Relaxed crystal structures

KPaO3 (Pm-3m), relaxed in r2SCAN:
{"group": "Pm-3m", "cell": {"a": 4.357}, "sites": [["O", "3c", 0, 0.5, 0.5], ["K", "1a", 0, 0, 0], ["Pa", "1b", 0.5, 0.5, 0.5]]}

BaZrO3 (Pm-3m), relaxed in r2SCAN:
{"group": "Pm-3m", "cell": {"a": 4.205}, "sites": [["O", "3c", 0, 0.5, 0.5], ["Ba", "1a", 0, 0, 0], ["Zr", "1b", 0.5, 0.5, 0.5]]}

RaCeO3 (Pm-3m), relaxed in r2SCAN:
{"group": "Pm-3m", "cell": {"a": 4.475}, "sites": [["O", "3c", 0, 0.5, 0.5], ["Ra", "1a", 0, 0, 0], ["Ce", "1b", 0.5, 0.5, 0.5]]}

RaZrO3 (Pm-3m), relaxed in r2SCAN:
{"group": "Pm-3m", "cell": {"a": 4.245}, "sites": [["O", "3c", 0, 0.5, 0.5], ["Ra", "1a", 0, 0, 0], ["Zr", "1b", 0.5, 0.5, 0.5]]}
